Relaxed point defects in CsLuSi4Te10 (I-4)

Each is one defect in a periodic cell, named by the atoms that it adds and removes. Nearby atoms may have rearranged, and its site needn't be the most stable one. Unless it was free, the lattice is the bulk crystal's, which may come from another functional.

B in place of one Si atom (BCs3Lu3Si11Te30, charge -1), relaxed in r2SCAN:
48
Lattice="9.5139 0 0 0 9.5139 0 4.757 4.757 25.6402" pbc="T T T"
Te 0.908 2.69 0.109
Te 2.758 8.84 0.131
Cs 4.651 4.732 0.152
B 1.641 0.901 1.328
Si 7.902 8.61 1.393
Te 3.211 1.941 2.635
Te 9.664 9.625 2.839
Te 6.26 7.404 2.86
Lu 4.698 9.508 4.109
Te 4.711 4.738 5.522
Te 6.796 1.352 5.69
Te 2.64 8.124 5.701
Si 5.647 3.037 7.106
Si 3.837 6.466 7.117
Cs 9.501 9.52 8.414
Te 3.903 1.899 8.545
Te 7.585 3.898 8.498
Te 1.915 5.621 8.539
Te 5.602 7.609 8.53
Si 3.056 3.844 9.913
Si 6.453 5.665 9.899
Te 10.879 2.662 11.325
Te 8.151 6.833 11.315
Te 4.763 4.752 11.524
Lu 9.519 4.75 12.818
Te 9.504 9.513 14.105
Te 7.416 3.387 14.312
Te 11.616 6.126 14.306
Si 10.427 7.812 15.711
Si 8.605 11.218 15.72
Te 8.657 6.672 17.1
Te 12.372 8.664 17.077
Te 6.667 10.366 17.095
Te 10.377 12.355 17.112
Cs 4.754 4.761 17.261
Si 7.811 8.608 18.503
Si 11.235 10.413 18.503
Te 6.121 7.455 19.918
Te 12.911 11.591 19.914
Te 9.531 9.496 20.096
Lu 4.812 9.559 21.508
Te 4.736 4.737 22.661
Te 12.223 8.159 22.9
Te 6.945 10.957 22.881
Si 13.397 6.447 24.316
Si 5.728 12.619 24.318
Te 11.413 5.545 25.612
Te 13.442 11.407 25.618

B in place of one Si atom (BCs3Lu3Si11Te30, charge +1), relaxed in r2SCAN:
48
Lattice="9.5139 0 0 0 9.5139 0 4.757 4.757 25.6402" pbc="T T T"
Te 8.785 6.54 0.11
Te 2.878 8.55 0.084
Cs 4.959 4.873 0.3
Te 0.562 2.286 0.573
Si 7.788 8.493 1.332
B 2.044 0.592 1.356
Te 3.528 1.682 2.583
Te 9.583 9.937 2.594
Te 6.58 7.315 3.161
Lu 4.801 9.333 4.431
Te 4.48 5.001 5.43
Te 6.768 1.673 5.505
Te 2.419 8.397 5.804
Si 5.569 3.309 6.973
Si 3.607 6.643 7.136
Te 7.534 4.222 8.261
Te 3.867 2.096 8.381
Te 5.392 7.813 8.494
Te 1.759 5.719 8.565
Cs 9.254 9.798 8.68
Si 6.381 5.859 9.8
Si 3.006 3.958 9.87
Te 10.899 2.741 11.321
Te 8.073 6.965 11.252
Te 4.76 4.853 11.42
Lu 9.438 4.834 12.751
Te 9.562 9.557 14.079
Te 11.595 6.148 14.207
Te 7.436 3.38 14.305
Si 10.439 7.813 15.657
Si 8.615 11.206 15.715
Cs 4.622 4.625 17.023
Te 8.668 6.604 16.988
Te 12.367 8.632 17.08
Te 6.667 10.302 17.062
Te 10.328 12.325 17.207
Si 7.816 8.506 18.409
Si 11.188 10.337 18.516
Te 6.084 7.311 19.767
Te 12.83 11.491 20.021
Te 9.497 9.331 20.087
Lu 4.877 9.425 21.323
Te 4.956 4.676 22.694
Te 6.979 10.719 22.932
Te 12.398 8.17 23.124
Si 13.269 6.165 24.281
Si 5.766 12.41 24.29
Te 11.242 5.299 25.492

B in place of one Si atom (BCs3Lu3Si11Te30, atomic moments summing to 0.6 μB), loosely relaxed in r2SCAN:
48
Lattice="9.5139 0 0 0 9.5139 0 4.757 4.757 25.6402" pbc="T T T"
Te 8.781 6.551 0.111
Te 2.887 8.61 0.1
Te 0.829 2.455 0.303
Cs 4.884 4.801 0.294
B 1.894 0.686 1.29
Si 7.906 8.539 1.399
Te 3.45 1.763 2.532
Te 9.706 9.772 2.729
Te 6.508 7.347 3.096
Lu 4.75 9.39 4.262
Te 6.724 1.602 5.545
Te 4.447 4.94 5.457
Te 2.479 8.372 5.798
Si 5.526 3.248 6.984
Si 3.639 6.624 7.142
Te 7.496 4.158 8.282
Te 3.828 2.067 8.431
Te 5.433 7.773 8.506
Cs 9.218 9.83 8.536
Te 1.777 5.749 8.601
Si 6.384 5.824 9.82
Si 2.993 3.957 9.887
Te 8.091 6.952 11.243
Te 10.859 2.747 11.32
Te 4.765 4.817 11.449
Lu 9.45 4.848 12.765
Te 9.573 9.563 14.078
Te 11.611 6.147 14.219
Te 7.443 3.408 14.321
Si 10.435 7.81 15.659
Si 8.623 11.217 15.711
Te 8.641 6.624 16.976
Te 6.668 10.319 17.041
Cs 4.603 4.597 17.136
Te 12.362 8.611 17.084
Te 10.349 12.312 17.199
Si 7.792 8.522 18.415
Si 11.199 10.325 18.525
Te 6.06 7.349 19.775
Te 12.844 11.481 20.008
Te 9.484 9.343 20.076
Lu 4.829 9.414 21.424
Te 4.883 4.618 22.697
Te 12.308 8.065 23.006
Te 6.955 10.703 22.951
Si 13.384 6.238 24.321
Si 5.792 12.43 24.33
Te 11.374 5.394 25.593
